Relaxed structures: Al0.9375Ga0.0625As/Si0.03125Ge0.96875 on Ge(110)

Each layer is strained to the substrate's lattice, and an alloy is one quasirandom cell.

A superlattice of the two layers (Al30As32Ga2Ge62Si2), relaxed in r2SCAN:
128
Lattice="7.9903 0 0 0 11.3 0 0 0 32.0082" pbc="T T T"
As 1.998 4.179 1.034
As 5.993 4.18 1.034
Al 0 5.607 1.014
Al 3.995 5.607 1.012
As 1.998 9.83 1.033
As 5.993 9.83 1.035
Al 0 11.258 1.007
Al 3.995 11.259 1.013
As 0 1.325 3.043
As 3.996 1.326 3.046
Al 1.998 2.734 3.024
Al 5.993 2.734 3.022
As 0 6.977 3.046
As 3.995 6.976 3.045
Al 1.998 8.385 3.023
Al 5.993 8.384 3.025
As 1.998 4.158 5.022
As 5.993 4.156 5.02
Al 3.997 5.57 5.041
Al 7.989 5.57 5.04
As 1.998 9.808 5.02
As 5.993 9.81 5.019
Al 0.001 11.22 5.043
Al 3.995 11.22 5.042
As 0 1.333 7.042
As 3.995 1.334 7.038
Al 1.998 2.747 7.025
Al 5.993 2.747 7.024
As 0.004 6.982 7.039
As 3.992 6.982 7.04
Al 1.998 8.401 7.024
Ga 5.993 8.399 7.027
As 1.997 4.16 9.023
As 5.993 4.158 9.023
Al 3.997 5.572 9.04
Al 7.989 5.573 9.038
As 1.998 9.808 9.025
As 5.993 9.81 9.03
Al 0.001 11.222 9.042
Al 3.995 11.222 9.036
As 3.996 1.333 11.038
Al 1.998 2.747 11.022
Al 5.993 2.746 11.022
As 0 6.981 11.041
As 3.996 6.979 11.045
Al 1.998 8.393 11.02
Al 5.993 8.391 11.025
As 0 1.333 11.051
As 5.994 4.149 13.019
As 1.996 4.154 13.02
Al 3.998 5.565 13.048
Al 7.988 5.563 13.038
As 1.999 9.802 13.013
As 5.992 9.801 13.017
Al 3.997 11.208 13.032
Al 7.989 11.204 13.046
As 3.995 1.357 15.016
Al 1.996 2.78 15.048
Al 5.994 2.779 15.049
As 4 7.027 15.029
As 7.987 7.014 15.021
As 0 1.333 15.059
Al 1.992 8.444 15.05
Ga 5.999 8.465 15.081
Ge 1.998 4.267 17.003
Ge 5.992 4.266 17.005
Ge 1.959 9.94 17.005
Ge 6.028 9.947 17.017
Si 0.003 0.034 17.073
Ge 3.99 0.018 17.083
Ge 3.996 5.676 17.086
Ge 7.989 5.674 17.084
Ge 3.996 1.511 19.026
Ge 7.988 1.484 18.998
Ge 1.99 2.915 19.035
Ge 5.998 2.917 19.038
Ge 0.002 7.159 19.029
Ge 3.993 7.166 19.025
Ge 1.992 8.58 19.038
Ge 5.997 8.573 19.039
Ge 0 0.085 21.019
Ge 3.995 0.085 21.02
Ge 1.993 4.312 21.04
Ge 5.997 4.314 21.042
Ge 0 5.732 21.021
Ge 3.994 5.732 21.021
Ge 1.996 9.972 21.041
Ge 5.993 9.972 21.039
Ge 0 1.472 23.044
Ge 3.995 1.497 23.02
Ge 1.992 2.901 23.039
Ge 5.998 2.902 23.04
Ge 0 7.146 23.019
Ge 3.995 7.153 23.022
Ge 1.993 8.566 23.039
Ge 5.997 8.565 23.038
Si 0 0.084 25.01
Ge 3.995 0.084 25.015
Ge 1.998 4.322 25.03
Ge 5.992 4.322 25.031
Ge 0 5.735 25.016
Ge 3.995 5.736 25.015
Ge 1.969 9.996 25.03
Ge 6.021 9.996 25.029
Ge 0 1.472 26.974
Ge 3.995 1.498 27.009
Ge 1.992 2.902 27.024
Ge 5.999 2.902 27.024
Ge 0 7.15 27.011
Ge 3.995 7.159 27.002
Ge 1.993 8.57 27.025
Ge 5.998 8.569 27.024
Ge 0 0.1 29
Ge 3.995 0.101 29.012
Ge 1.995 4.334 29.017
Ge 5.995 4.335 29.017
Ge 0 5.751 29.011
Ge 3.995 5.751 29.001
Ge 1.997 9.987 29.025
Ge 5.993 9.987 29.025
Ge 0 1.438 31.044
Ge 1.998 2.848 30.966
Ge 5.992 2.848 30.965
Ge 1.998 8.494 30.968
Ge 5.992 8.494 30.968
Ge 3.995 1.437 31.055
Ge 0 7.085 31.056
Ge 3.995 7.082 31.05
